Relaxed surfaces of Cs3Sc4Se8 (R-3m)

Miller indices refer to the conventional cell with roughly a = 7.8 Å, c = 25.5 Å. A slab's termination, or an adsorbate's site, needn't be the most stable one. Unless it was free, the lattice is the bulk crystal's, which may come from another functional.

A (0001) slab (12 Cs, 16 Sc and 32 Se atoms), relaxed in r2SCAN+rVV10:
60
Lattice="7.804 0 0 0 13.517 0 0 0 33.3127" pbc="T T F"
Cs 5.887 5.515 8.444
Cs 3.976 0.298 8.52
Cs 1.795 9.967 8.48
Se 3.902 11.28 10.825
Se 1.925 1.178 10.947
Se 0.024 4.489 10.943
Se 3.9 4.472 10.931
Se 1.948 7.801 10.887
Se 5.862 7.878 10.851
Se 7.764 11.304 10.87
Se 5.898 1.199 10.964
Sc 1.952 5.609 12.441
Sc 3.903 9.005 12.356
Sc 7.796 9.014 12.379
Sc 1.94 12.4 12.39
Sc 5.844 12.406 12.404
Sc 0.014 2.285 12.488
Sc 3.905 2.259 12.486
Sc 5.869 5.629 12.462
Se 0.005 6.777 13.935
Se 3.911 6.785 13.92
Se 1.968 10.134 13.877
Se 5.827 10.137 13.886
Se 3.892 13.471 13.935
Se 7.801 13.497 13.933
Se 1.953 3.405 14.002
Se 5.866 3.412 13.995
Cs 0.006 11.23 16.612
Cs 1.944 1.129 16.661
Cs 5.846 1.124 16.652
Cs 3.908 4.54 16.701
Cs 1.961 7.885 16.652
Cs 5.863 7.885 16.66
Se 1.964 12.358 19.318
Se 5.855 12.365 19.311
Se 3.899 2.273 19.38
Se 7.794 2.298 19.377
Se 1.925 5.632 19.427
Se 5.87 5.635 19.435
Se 0.009 8.985 19.393
Se 3.907 8.993 19.378
Sc 0.003 13.511 20.827
Sc 3.916 13.485 20.825
Sc 1.942 3.363 20.909
Sc 5.842 3.37 20.922
Sc 3.894 6.756 20.933
Sc 1.967 10.141 20.85
Sc 5.854 10.161 20.872
Sc 0.001 6.765 20.957
Se 1.996 1.054 22.349
Se 5.827 1.075 22.366
Se 3.862 4.466 22.443
Se 5.85 7.969 22.426
Se 3.926 11.281 22.37
Se 7.802 11.298 22.382
Se 0 4.49 22.488
Se 1.96 7.892 22.461
Cs 0.074 1.955 24.793
Cs 5.697 5.803 24.832
Cs 1.985 10.255 24.868

A (12-32) slab (15 Cs, 20 Sc and 40 Se atoms), relaxed in r2SCAN+rVV10 with the first 30 atoms held:
75
Lattice="12.3646 0 0 2.4121 14.4211 0 0 0 30.3939" pbc="T T F"
Se 5.97 0.231 13.189
Se 13.356 7.43 13.199
Cs 2.463 0.644 13.318
Sc 8.645 0.644 13.318
Sc 3.669 7.854 13.318
Cs 9.851 7.854 13.318
Se 11.32 1.057 13.447
Se 6.346 8.278 13.437
Se 5.904 11.879 14.449
Se 10.896 4.679 14.465
Sc 1.206 5.099 14.57
Cs 7.388 5.099 14.57
Sc 8.594 12.309 14.57
Se 3.881 5.519 14.675
Se 11.285 12.74 14.691
Se 8.431 1.919 15.703
Se 3.457 9.141 15.693
Cs 4.926 2.344 15.822
Sc 11.108 2.344 15.822
Sc 6.132 9.554 15.822
Cs 12.314 9.554 15.822
Se 1.421 2.768 15.941
Se 8.807 9.967 15.951
Se 13.343 6.368 16.953
Se 8.382 13.589 16.969
Sc 3.669 6.799 17.074
Cs 4.875 14.009 17.074
Sc 11.057 14.009 17.074
Se 11.32 0.008 17.179
Se 6.359 7.229 17.195
Cs 6.604 2.209 5.943
Se 8.846 3.794 7.841
Se 1.253 5.189 8.401
Sc 11.222 4.3 8.724
Se 6.189 1.043 9.054
Cs 2.771 2.048 9.376
Sc 8.644 1.787 9.72
Se 11.407 1.992 9.768
Cs 7.097 5.93 10.247
Se 3.608 7.455 10.572
Se 5.916 12.846 10.601
Cs 2.375 13.263 10.723
Se 10.837 5.791 10.765
Sc 1.121 6.029 10.893
Sc 8.498 13.52 10.9
Se 11.227 13.8 10.852
Se 3.591 9.738 11.324
Se 8.411 3.031 11.947
Cs 12.228 10.639 11.9
Se 8.778 11.043 12.023
Sc 11.113 3.358 12.198
Se 1.485 3.836 12.168
Sc 6.199 10.742 12.183
Sc 1.133 3.954 18.213
Se 5.857 10.877 18.193
Sc 8.599 11.278 18.226
Se 10.929 3.643 18.3
Se 11.284 11.586 18.397
Cs 2.364 11.084 18.751
Cs 7.55 4.219 19.077
Se 3.663 5.009 19.171
Sc 11.263 1.19 19.447
Se 8.561 0.777 19.544
Sc 6.178 8.674 19.484
Se 8.793 8.816 19.522
Se 1.471 1.877 19.735
Se 3.62 7.349 19.753
Cs 12.107 7.89 20.239
Se 8.383 12.64 20.577
Sc 11.106 12.755 20.703
Se 13.616 13.557 21.095
Sc 8.533 10.313 21.609
Cs 4.943 13.199 21.603
Se 6.054 9.6 21.906
Se 10.972 10.668 22.318

A (12-32) slab (21 Cs, 28 Sc and 56 Se atoms), relaxed in r2SCAN+rVV10 with the first 30 atoms held:
105
Lattice="12.3646 0 0 2.4121 14.4211 0 0 0 35.4025" pbc="T T F"
Se 8.431 1.919 15.703
Se 3.457 9.141 15.693
Cs 4.926 2.344 15.822
Sc 11.108 2.344 15.822
Sc 6.132 9.554 15.822
Cs 12.314 9.554 15.822
Se 1.421 2.768 15.941
Se 8.807 9.967 15.951
Se 13.343 6.368 16.953
Se 8.382 13.589 16.969
Sc 3.669 6.799 17.074
Cs 4.875 14.009 17.074
Sc 11.057 14.009 17.074
Se 11.32 0.008 17.179
Se 6.359 7.229 17.195
Se 10.896 3.63 18.197
Se 5.917 10.83 18.207
Sc 1.206 4.043 18.326
Cs 7.388 4.043 18.326
Cs 2.412 11.254 18.326
Sc 8.594 11.254 18.326
Se 11.272 11.678 18.446
Se 3.881 4.456 18.455
Se 8.417 0.857 19.458
Se 3.457 8.078 19.473
Sc 11.108 1.288 19.579
Sc 6.132 8.498 19.579
Cs 12.314 8.498 19.579
Se 1.434 1.718 19.7
Se 8.807 8.918 19.684
Cs 6.567 2.196 5.973
Se 8.79 3.817 7.862
Se 1.176 5.243 8.397
Sc 11.158 4.338 8.751
Se 6.126 1.13 9.121
Cs 2.694 2.106 9.345
Sc 8.602 1.819 9.746
Se 11.366 2.02 9.78
Cs 6.968 5.899 10.266
Se 3.524 7.538 10.6
Se 5.881 12.902 10.57
Cs 2.323 13.26 10.724
Se 10.776 5.807 10.807
Se 11.176 13.817 10.844
Sc 1.072 6.067 10.898
Sc 8.45 13.579 10.939
Se 3.468 9.791 11.422
Cs 12.119 10.572 11.722
Se 8.393 3.03 11.992
Se 8.712 11.094 12.046
Sc 11.092 3.36 12.214
Se 1.446 3.873 12.173
Sc 6.119 10.809 12.166
Se 5.943 0.288 13.241
Cs 2.435 0.674 13.224
Se 13.285 7.476 13.167
Sc 8.645 0.618 13.337
Se 6.28 8.333 13.277
Se 11.311 1.028 13.447
Sc 3.62 7.856 13.414
Cs 9.739 7.88 13.377
Se 10.884 4.684 14.497
Cs 7.364 5.155 14.541
Se 5.848 11.906 14.461
Sc 1.178 5.12 14.6
Se 3.864 5.533 14.62
Sc 8.607 12.321 14.599
Se 11.266 12.707 14.638
Sc 3.683 5.748 20.754
Se 8.359 12.561 20.761
Sc 11.04 12.95 20.786
Se 1.058 5.295 20.905
Se 6.43 6.142 20.923
Cs 4.846 12.827 20.878
Se 13.711 13.347 20.918
Cs 9.99 5.778 20.981
Sc 8.604 10.226 21.945
Sc 1.315 2.864 22.02
Se 11.014 2.561 22.051
Cs 7.503 2.95 22.143
Se 4.004 3.283 22.127
Se 5.936 9.715 22.063
Se 11.269 10.576 22.216
Sc 11.107 0.175 23.186
Sc 6.213 7.323 23.182
Se 10.806 14.235 23.248
Se 3.591 7.073 23.293
Se 1.465 0.464 23.457
Cs 4.92 0.019 23.615
Se 8.719 8.343 24.05
Cs 12.616 7.81 24.11
Sc 4.022 4.717 24.242
Sc 11.067 11.987 24.467
Se 13.705 12.082 24.507
Se 8.572 10.64 24.734
Se 1.297 4.096 24.796
Se 6.478 5.183 24.777
Cs 4.68 11.116 25.223
Se 10.845 1.469 25.641
Sc 1.042 1.433 25.78
Se 3.006 3.23 26.261
Cs 7.572 1.96 26.526
Sc 13.424 13.497 26.617
Se 10.967 12.855 26.942
Se 3.523 13.869 27.374

A (12-35) slab (15 Cs, 20 Sc and 40 Se atoms), relaxed in r2SCAN+rVV10 with the first 27 atoms held:
75
Lattice="9.5906 0 0 3.1751 20.4019 0 0 0 28.4022" pbc="T T F"
Se 9.907 5.912 12.217
Se 11.487 16.123 12.225
Se 6.165 5.743 12.769
Se 7.762 15.961 12.754
Cs 3.24 7.705 13.067
Sc 8.036 7.705 13.067
Cs 4.828 17.906 13.067
Sc 9.623 17.906 13.067
Se 9.907 9.667 13.366
Se 11.484 19.85 13.38
Se 6.165 9.498 13.917
Se 7.759 19.688 13.909
Cs 1.653 1.235 14.208
Sc 6.448 1.235 14.208
Sc 8.036 11.436 14.208
Se 8.312 3.184 14.507
Se 9.907 13.374 14.5
Se 4.587 3.022 15.036
Se 6.165 13.206 15.051
Cs 1.653 4.967 15.349
Sc 6.448 4.967 15.349
Cs 3.24 15.168 15.349
Sc 8.036 15.168 15.349
Se 9.907 17.13 15.648
Se 8.309 6.911 15.662
Se 4.584 6.749 16.192
Se 6.165 16.961 16.199
Se 8.345 1.095 8.13
Cs 5.308 2.78 8.139
Se 1.856 4.923 8.512
Sc 9.609 3.171 8.911
Se 10.165 14.455 9.273
Se 7.794 4.899 9.358
Cs 4.798 6.681 9.456
Sc 9.83 6.701 9.798
Se 1.889 8.793 9.836
Se 3.547 18.513 9.804
Sc 11.144 16.994 9.909
Se 7.833 8.51 10.372
Se 9.357 18.682 10.407
Cs 3.28 0.165 10.458
Se 11.364 12.747 10.454
Cs 5.22 14.758 10.587
Sc 8.183 0.227 10.67
Sc 9.634 10.325 10.902
Cs 4.866 10.633 10.863
Se 0.412 2.183 11.231
Se 7.828 12.244 11.528
Se 6.235 1.952 11.56
Sc 7.975 3.976 11.985
Sc 9.579 14.166 12.038
Sc 6.503 8.707 16.428
Sc 8.111 18.922 16.4
Cs 1.562 8.711 16.632
Se 6.685 0.468 16.899
Se 8.276 10.717 16.869
Se 4.516 10.56 17.13
Sc 4.837 2.397 17.517
Sc 6.343 12.479 17.723
Cs 2.895 18.425 17.723
Se 3.071 0.001 17.875
Cs 11.234 12.612 17.909
Se 6.579 4.244 18.032
Se 8.325 14.444 18.004
Cs 9.407 2.435 18.405
Sc 6.523 16.107 18.518
Se 2.99 3.901 18.56
Sc 4.606 6.002 18.633
Se 4.573 14.548 18.657
Se 6.677 7.756 19.007
Se 7.412 18.708 19.117
Sc 4.926 9.544 19.458
Se 3.013 7.86 19.82
Se 6.295 11.559 20.252
Cs 9.242 9.487 20.437

A (01-12) slab (6 Cs, 8 Sc and 16 Se atoms), relaxed in r2SCAN+rVV10 with the first 7 atoms held:
30
Lattice="7.804 0 0 0 9.5906 0 0 0 28.3124" pbc="T T F"
Se 1.963 3.491 14.156
Se 5.841 3.491 14.156
Sc 0 1.62 14.445
Sc 3.902 1.62 14.445
Cs 0 6.416 14.445
Se 1.963 9.34 14.733
Se 5.841 9.34 14.733
Se 5.804 4.262 7.616
Cs 4.604 0.853 7.909
Se 1.945 6.803 7.98
Sc 0.253 4.944 8.605
Se 1.932 3.008 8.652
Sc 3.605 4.975 8.69
Se 7.752 5.174 11.124
Se 3.899 5.18 11.211
Cs 1.921 8.203 11.363
Sc 1.929 3.253 11.543
Se 3.928 1.472 11.55
Se 7.743 1.474 11.603
Cs 5.781 8.15 11.56
Sc 5.837 3.312 11.662
Se 3.91 7.446 16.918
Se 3.913 1.73 17.142
Se 7.801 1.685 17.21
Sc 1.976 9.368 17.335
Sc 5.838 9.364 17.339
Cs 1.958 4.584 17.773
Se 0.007 7.653 17.847
Cs 5.848 4.601 17.917
Se 3.908 8.232 19.144

A (02-21) slab (12 Cs, 16 Sc and 32 Se atoms), relaxed in r2SCAN+rVV10 with the first 23 atoms held:
60
Lattice="7.804 0 0 -3.902 17.0819 0 0 0 29.0277" pbc="T T F"
Se 0 5.695 12.297
Se 3.902 5.697 12.312
Se -1.963 14.241 12.291
Se 1.963 14.241 12.291
Sc 1.951 4.048 13.215
Sc 5.853 4.048 13.215
Sc 0 12.589 13.215
Sc 3.902 12.589 13.215
Se 0 2.398 14.117
Se 3.902 2.4 14.132
Se -1.963 10.936 14.138
Se 1.963 10.936 14.138
Cs 0 8.095 14.889
Cs -1.951 16.636 14.889
Cs 1.951 16.636 14.889
Se 1.963 5.255 15.641
Se 5.841 5.255 15.641
Se 3.902 13.79 15.647
Se 0 13.793 15.662
Sc 0 3.602 16.564
Sc 3.902 3.602 16.564
Sc -1.951 12.143 16.564
Sc 1.951 12.143 16.564
Cs 3.9 8.438 7.493
Cs 5.904 0.181 8.155
Cs 1.837 0.204 8.266
Se 3.889 14.426 8.601
Se 1.958 5.918 8.725
Se 5.854 5.938 8.74
Se -0.013 14.622 8.794
Sc 0.002 4.645 9.944
Sc 3.908 4.625 9.972
Sc -1.965 13.203 9.952
Sc 1.948 13.204 9.953
Se 5.875 2.826 10.646
Se 3.895 11.42 10.628
Se -0.005 11.457 10.635
Se 1.94 2.836 10.671
Cs 1.952 8.547 11.348
Cs 5.845 8.551 11.356
Cs 3.921 0.04 11.546
Se 3.82 10.491 17.528
Se 1.958 1.966 17.626
Se 5.824 1.998 17.646
Se 0.041 10.468 17.562
Cs 5.7 7.754 18.134
Se 0.006 5.11 18.969
Se -1.956 13.504 18.996
Se 3.795 5.051 19.142
Cs 3.865 16.413 19.124
Se 1.89 13.39 19.323
Sc 4.14 11.722 19.72
Sc 1.693 3.316 19.777
Sc 6.063 3.379 19.784
Sc -0.293 11.717 19.753
Cs 1.84 8.137 19.962
Se -1.987 10.218 20.945
Se -0.048 2.161 21.223
Se 3.871 3.88 21.246
Se 1.939 11.909 21.227

A (12-38) slab (18 Cs, 24 Sc and 48 Se atoms), relaxed in r2SCAN+rVV10 with the first 38 atoms held:
90
Lattice="12.3646 0 0 2.5134 18.1459 0 0 0 29.6823" pbc="T T F"
Sc 6.233 7.579 12.536
Cs 12.415 7.579 12.536
Cs 7.49 16.652 12.536
Sc 13.672 16.652 12.536
Se 3.558 7.789 12.915
Se 10.997 16.883 12.902
Se 6.461 10.209 13.147
Se 11.373 1.14 13.152
Cs 2.513 1.365 13.531
Sc 8.696 1.365 13.531
Sc 3.77 10.437 13.531
Se 6.018 1.589 13.91
Se 13.444 10.666 13.916
Se 3.982 13.086 14.148
Se 8.908 3.992 14.161
Sc 6.233 4.223 14.526
Cs 12.415 4.223 14.526
Cs 7.49 13.296 14.526
Sc 13.672 13.296 14.526
Se 3.558 4.454 14.892
Se 10.997 13.506 14.905
Se 6.447 6.856 15.143
Se 13.9 15.926 15.137
Sc 3.77 7.081 15.522
Cs 9.952 7.081 15.522
Sc 11.209 16.154 15.522
Se 1.093 7.306 15.901
Se 8.519 16.382 15.906
Se 8.908 0.657 16.138
Se 3.982 9.708 16.151
Sc 6.233 0.867 16.517
Cs 12.415 0.867 16.517
Cs 7.49 9.94 16.517
Sc 13.672 9.94 16.517
Se 3.558 1.077 16.895
Se 10.997 10.171 16.882
Se 6.461 3.497 17.127
Se 13.886 12.573 17.133
Se 1.356 4.561 8.322
Cs 5.473 5.419 8.267
Se 8.775 5.541 8.87
Se 0.915 2.294 9.039
Sc 11.35 5.518 8.996
Se 11.543 8.008 9.117
Cs 2.767 8.009 9.514
Sc 8.879 8.181 9.821
Se 6.204 8.391 9.852
Se 8.946 10.774 9.965
Se 14.571 17.449 10.045
Cs 5.174 1.972 10.428
Cs 12.531 11.126 10.366
Sc 11.228 1.941 10.732
Sc 6.432 10.984 10.717
Se 8.633 2.059 10.799
Se 3.681 11.198 10.817
Se 6.422 13.654 11.036
Se 11.423 4.497 11.337
Cs 10.058 13.812 11.385
Se 3.894 16.637 11.536
Sc 8.693 4.717 11.556
Sc 3.875 13.67 11.655
Se 6.025 4.949 11.842
Se 13.583 14.088 11.841
Se 8.926 7.345 12.249
Sc 3.678 3.812 17.345
Sc 11.244 12.795 17.529
Cs 4.935 12.57 17.619
Se 8.556 13.009 17.781
Se 1.099 3.845 18.037
Se 11.5 15.428 18.105
Se 3.826 6.301 18.17
Sc 1.108 6.498 18.338
Se 6.161 15.648 18.363
Sc 8.924 15.632 18.448
Cs 9.734 3.23 18.598
Cs 2.472 15.628 18.862
Se 10.886 6.704 18.964
Se 1.364 9.044 19.146
Se 6.426 0.125 19.15
Cs 7.124 6.579 19.159
Sc 6.411 18.048 19.197
Sc 11.043 9.364 19.311
Se 8.507 9.686 20.002
Se 11.282 11.967 20.141
Sc 8.601 12.278 20.262
Sc 6.401 15.087 20.918
Se 5.928 12.606 20.994
Se 8.929 14.869 21.033
Cs 2.361 11.617 21.139
Se 5.124 17.339 21.304

A (13-44) slab (18 Cs, 24 Sc and 48 Se atoms), relaxed in r2SCAN+rVV10 with the first 34 atoms held:
90
Lattice="12.3646 0 0 -5.0269 20.0887 0 0 0 26.621" pbc="T T F"
Se 3.881 7.558 11.217
Se 1.368 17.592 11.24
Se 8.431 3.858 11.788
Se 5.904 13.896 11.786
Cs 4.926 4.264 11.959
Sc 11.108 4.264 11.959
Sc 8.594 14.309 11.959
Se 1.421 4.67 12.13
Se -1.08 14.721 12.133
Se 5.97 0.971 12.702
Se 3.457 11.025 12.679
Cs 2.463 1.374 12.858
Sc 8.645 1.374 12.858
Cs -0.051 11.419 12.858
Sc 6.132 11.419 12.858
Se 11.32 1.778 13.015
Se 8.807 11.812 13.038
Se 0.978 8.116 13.583
Se -1.522 18.167 13.586
Sc 3.669 8.528 13.757
Sc 1.155 18.573 13.757
Cs 7.338 18.573 13.757
Se 6.359 8.941 13.931
Se 3.833 18.979 13.928
Se 10.896 5.245 14.476
Se 8.382 15.279 14.499
Sc 1.206 5.638 14.656
Cs 7.388 5.638 14.656
Sc -1.307 15.683 14.656
Cs 4.875 15.683 14.656
Se 3.881 6.032 14.835
Se 1.368 16.086 14.813
Se 8.417 2.336 15.381
Se 5.917 12.387 15.384
Se 6.123 15.24 7.924
Se 8.708 5.421 7.999
Cs 2.433 15.876 7.967
Cs 2.541 2.473 8.335
Se -1.304 16.184 8.348
Se 1.065 7.103 8.423
Sc -3.767 15.552 8.683
Sc -1.33 5.689 8.814
Se 3.438 12.358 8.941
Se 6.046 2.491 8.97
Cs 9.627 9.701 9.037
Cs -0.098 13.069 9.193
Sc 8.541 3.007 9.361
Se 1.047 9.29 9.426
Sc 5.973 13.041 9.377
Se 11.404 3.278 9.457
Se 8.745 13.115 9.477
Se -1.438 19.723 9.95
Sc 6.107 0.157 10.281
Se 8.829 0.509 10.272
Sc 3.736 10.152 10.269
Se 6.318 10.458 10.252
Cs 4.913 17.323 10.671
Cs 7.294 7.122 10.754
Se -3.993 16.787 10.921
Sc -1.267 17.255 10.866
Se -1.517 6.839 11.095
Sc 1.225 7.124 11.19
Sc 11.069 2.771 15.378
Sc 8.564 12.828 15.402
Se 1.493 3.067 15.641
Cs 2.453 12.77 15.596
Se -1.057 13.079 15.651
Cs 5.075 2.722 16.065
Sc 6.033 9.814 16.313
Sc 3.539 19.837 16.337
Se 3.419 9.441 16.417
Cs -0.336 9.66 16.538
Se 0.959 19.459 16.461
Cs -2.581 19.735 16.995
Sc 1.337 16.88 17.225
Se 11.199 0.668 17.255
Se 0.924 6.566 17.255
Sc 3.809 6.888 17.261
Se -1.459 16.56 17.306
Se 8.593 10.795 17.396
Se 6.33 7.554 17.617
Se 3.875 17.57 17.608
Sc 1.354 4.175 17.907
Sc -1.097 14.173 17.921
Cs 9.545 6 17.982
Se 11.245 2.87 18.214
Se 8.663 13.058 18.214
Se 1.341 14.495 18.568
Se 3.688 4.616 18.698
Cs 5.063 14.4 18.727

A (12-32) slab (15 Cs, 20 Sc and 40 Se atoms), relaxed in r2SCAN+rVV10 with the first 23 atoms held:
75
Lattice="12.3646 0 0 2.4121 14.4211 0 0 0 29.1497" pbc="T T F"
Se 5.97 0.231 13.189
Se 13.356 7.43 13.199
Cs 2.463 0.644 13.318
Sc 8.645 0.644 13.318
Sc 3.669 7.854 13.318
Cs 9.851 7.854 13.318
Se 11.32 1.057 13.447
Se 6.346 8.278 13.437
Se 5.904 11.879 14.449
Se 10.896 4.679 14.465
Sc 1.206 5.099 14.57
Cs 7.388 5.099 14.57
Sc 8.594 12.309 14.57
Se 3.881 5.519 14.675
Se 11.285 12.74 14.691
Se 8.431 1.919 15.703
Se 3.457 9.141 15.693
Cs 4.926 2.344 15.822
Sc 11.108 2.344 15.822
Sc 6.132 9.554 15.822
Cs 12.314 9.554 15.822
Se 1.421 2.768 15.941
Se 8.807 9.967 15.951
Cs 4.96 4.409 7.908
Se 8.551 4.005 8.029
Se 1.173 4.918 8.266
Sc 11.043 4.343 8.683
Se 13.552 8.602 9.269
Se 5.877 1.208 9.357
Cs 2.333 1.832 9.361
Se 5.934 10.263 9.441
Sc 8.409 1.951 9.735
Se 11.183 2.035 9.725
Sc 3.52 9.002 10.011
Se 5.924 12.557 10.161
Cs 7.56 6.669 10.258
Cs 14.566 13.269 10.575
Sc 1.217 6.209 10.653
Se 10.905 5.81 10.756
Se 3.995 6.637 10.82
Se 11.173 13.876 10.811
Sc 8.602 13.542 10.893
Cs 12.145 10.568 11.79
Se 8.388 3.072 12.033
Se 1.444 3.879 12.146
Se 8.724 11.081 12.087
Sc 11.133 3.397 12.159
Se 3.373 10.321 12.174
Sc 6.109 10.623 12.213
Se 8.396 13.602 16.987
Sc 11.078 14.023 16.976
Se 13.352 6.306 17.099
Se 13.752 14.343 17.079
Sc 3.629 6.725 17.175
Cs 4.875 14.097 17.159
Se 6.45 7.261 17.3
Se 5.911 11.01 18.211
Sc 8.614 11.309 18.169
Se 10.963 3.527 18.335
Sc 1.306 3.826 18.256
Cs 2.42 11.189 18.384
Se 11.294 11.519 18.383
Se 3.853 4.443 18.517
Cs 7.468 4.06 18.81
Sc 6.007 8.732 19.295
Sc 11.239 1.082 19.391
Se 8.453 0.791 19.485
Se 3.622 8.101 19.682
Se 1.355 1.705 19.873
Cs 12.237 7.957 19.951
Se 8.575 9.461 20.307
Sc 11.208 12.94 20.464
Se 8.614 11.781 20.954
Se 13.611 13.296 21.103
Cs 4.879 13.22 21.404

A (12-32) slab (21 Cs, 28 Sc and 56 Se atoms), relaxed in r2SCAN+rVV10 with the first 23 atoms held:
105
Lattice="12.3646 0 0 2.4121 14.4211 0 0 0 34.1583" pbc="T T F"
Se 8.431 1.919 15.703
Se 3.457 9.141 15.693
Cs 4.926 2.344 15.822
Sc 11.108 2.344 15.822
Sc 6.132 9.554 15.822
Cs 12.314 9.554 15.822
Se 1.421 2.768 15.941
Se 8.807 9.967 15.951
Se 13.343 6.368 16.953
Se 8.382 13.589 16.969
Sc 3.669 6.799 17.074
Cs 4.875 14.009 17.074
Sc 11.057 14.009 17.074
Se 11.32 0.008 17.179
Se 6.359 7.229 17.195
Se 10.896 3.63 18.197
Se 5.917 10.83 18.207
Sc 1.206 4.043 18.326
Cs 7.388 4.043 18.326
Cs 2.412 11.254 18.326
Sc 8.594 11.254 18.326
Se 11.272 11.678 18.446
Se 3.881 4.456 18.455
Cs 4.884 4.497 8.038
Se 8.449 4.087 8.078
Se 1.063 4.972 8.227
Sc 10.943 4.388 8.705
Cs 2.22 1.841 9.217
Se 13.489 8.653 9.272
Se 5.771 1.277 9.405
Se 5.778 10.395 9.456
Se 11.095 2.066 9.719
Sc 8.313 1.997 9.751
Cs 7.583 7.038 10.106
Sc 3.434 9.059 10.091
Se 5.789 12.668 10.227
Cs 14.439 13.235 10.477
Sc 1.166 6.238 10.609
Se 10.836 5.843 10.793
Se 3.948 6.681 10.831
Se 11.07 13.916 10.799
Sc 8.499 13.601 10.936
Cs 12.028 10.589 11.792
Se 8.341 3.094 12.058
Se 1.389 3.891 12.079
Se 8.625 11.117 12.052
Sc 11.074 3.414 12.16
Se 3.269 10.359 12.262
Sc 5.999 10.714 12.255
Cs 2.334 0.661 13.147
Se 13.338 7.426 13.123
Se 5.874 0.266 13.244
Sc 8.605 0.675 13.321
Se 6.303 8.339 13.34
Se 11.263 1.042 13.406
Sc 3.614 7.832 13.395
Cs 9.812 7.854 13.436
Se 10.886 4.686 14.503
Sc 1.193 5.106 14.516
Cs 7.318 5.167 14.511
Se 5.869 11.949 14.514
Sc 8.589 12.311 14.58
Se 11.246 12.745 14.646
Se 3.853 5.523 14.668
Se 8.421 0.854 19.457
Sc 11.115 1.291 19.541
Se 3.481 8.075 19.489
Sc 6.155 8.519 19.595
Se 1.437 1.692 19.671
Cs 12.35 8.493 19.675
Se 8.816 8.958 19.766
Se 1.011 5.318 20.774
Sc 3.665 5.75 20.831
Se 8.432 12.461 20.756
Cs 4.946 12.828 20.838
Sc 11.042 12.971 20.76
Cs 9.912 5.784 20.857
Se 6.375 6.123 20.854
Se 13.741 13.332 20.957
Se 10.945 2.57 22.001
Sc 1.25 2.961 21.979
Cs 7.435 3.052 22.11
Se 3.928 3.301 22.05
Se 5.941 9.661 22.127
Sc 8.599 10.099 22.27
Se 11.397 10.644 22.323
Sc 11.153 0.263 23.156
Sc 6.271 7.157 23.212
Se 10.866 14.412 23.225
Se 3.567 6.894 23.34
Cs 4.974 0.161 23.369
Se 1.482 0.465 23.355
Se 8.803 7.789 23.549
Cs 12.426 7.446 23.898
Sc 10.972 12.137 24.297
Sc 3.836 4.429 24.379
Se 1.059 4.154 24.492
Se 8.584 11.5 24.724
Se 6.321 5.054 24.837
Cs 4.848 11.34 24.993
Se 13.551 12.825 25.288
Sc 1.404 1.871 25.449
Se 11.193 0.715 25.958
Se 3.809 2.234 26.088
Cs 7.474 2.146 26.362

A (12-35) slab (15 Cs, 20 Sc and 40 Se atoms), relaxed in r2SCAN+rVV10 with the first 32 atoms held:
75
Lattice="9.5906 0 0 3.1751 20.4019 0 0 0 28.9537" pbc="T T F"
Se 1.344 2.776 12.164
Se 2.924 12.988 12.172
Sc 3.208 4.725 12.463
Cs 8.003 4.725 12.463
Sc 4.795 14.926 12.463
Se 5.072 6.674 12.762
Se 6.666 16.864 12.754
Se 1.347 6.512 13.291
Se 2.924 16.695 13.306
Sc 3.208 8.456 13.604
Cs 8.003 8.456 13.604
Sc 4.795 18.657 13.604
Cs 9.591 18.657 13.604
Se 3.491 0.217 13.903
Se 5.069 10.401 13.917
Se 10.934 10.239 14.446
Se 9.34 0.049 14.454
Sc 1.62 1.987 14.745
Sc 3.208 12.188 14.745
Cs 8.003 12.188 14.745
Se 3.491 3.925 15.036
Se 5.072 14.136 15.044
Se 9.34 3.756 15.588
Se 10.937 13.975 15.573
Sc 1.62 5.718 15.886
Cs 6.416 5.718 15.886
Sc 3.208 15.919 15.886
Cs 8.003 15.919 15.886
Se 3.491 7.68 16.185
Se 5.069 17.864 16.199
Se 9.34 7.511 16.736
Se 10.934 17.702 16.728
Se 4.862 2.091 7.541
Cs 9.892 4.635 8.142
Se 2.859 2.007 8.784
Se 6.678 5.689 9.207
Sc 4.78 3.955 9.367
Se 5.379 15.2 9.777
Se 2.994 5.732 9.907
Sc 5.04 7.478 10.338
Se 8.2 19.385 10.318
Se 6.644 9.601 10.413
Sc 6.299 17.789 10.447
Cs 7.985 0.954 10.568
Cs 9.823 11.023 10.66
Se 3.048 9.215 10.929
Se 6.543 13.438 10.935
Se 4.469 19.422 10.976
Cs 9.944 15.398 11.248
Sc 3.277 0.96 11.355
Sc 4.772 11.062 11.453
Se 5.13 2.863 11.702
Sc 3.204 19.814 16.883
Sc 1.663 9.415 16.967
Cs 7.92 19.715 17.181
Se 1.848 1.223 17.403
Se 3.422 11.411 17.392
Se 9.216 11.177 17.719
Sc 9.46 3.022 18.045
Se 7.91 0.825 18.262
Sc 11.057 13.061 18.253
Cs 4.765 2.921 18.372
Cs 6.284 13.146 18.428
Se 1.759 4.901 18.581
Se 3.406 15.096 18.567
Sc 11.055 16.558 18.962
Se 7.723 4.702 19.144
Se 9.173 15.045 19.078
Sc 9.411 6.703 19.162
Cs 4.841 6.784 19.469
Se 1.855 8.511 19.6
Sc 9.628 10.221 20.061
Se 7.777 8.51 20.469
Se 10.942 12.269 20.821
Cs 4.365 10.58 20.871
